Relaxed surfaces of TiVN2 (R-3m)

Miller indices refer to the conventional cell with roughly a = 2.9 Å, c = 14.3 Å. A slab's termination, or an adsorbate's site, needn't be the most stable one. Unless it was free, the lattice is the bulk crystal's, which may come from another functional.

A (10-14) slab (14 N, 7 Ti and 7 V atoms), relaxed in PBEsol with the first 12 atoms held:
28
Lattice="2.9297 0 0 0 5.8406 0 0 0 27.1304" pbc="T T F"
N 0 0.005 11.487
V 1.465 1.451 11.497
N 0 2.896 11.507
Ti 1.465 4.371 11.497
Ti 0 0 13.565
N 1.465 1.475 13.555
V 0 2.92 13.565
N 1.465 4.366 13.576
Ti 1.465 1.47 15.633
N 0 2.944 15.623
V 1.465 4.39 15.633
N 0 5.835 15.644
N 0 5.791 7.237
N 0 2.92 7.307
Ti 1.465 1.409 7.438
V 1.465 4.398 7.535
N 1.465 1.398 9.409
Ti 0 2.889 9.444
N 1.465 4.357 9.44
V 0 5.773 9.371
N 1.465 1.484 17.691
Ti 0 2.951 17.687
N 1.465 4.442 17.721
V 0 0.068 17.759
V 1.465 1.443 19.596
Ti 1.465 4.431 19.692
N 0 2.921 19.823
N 0 0.05 19.893
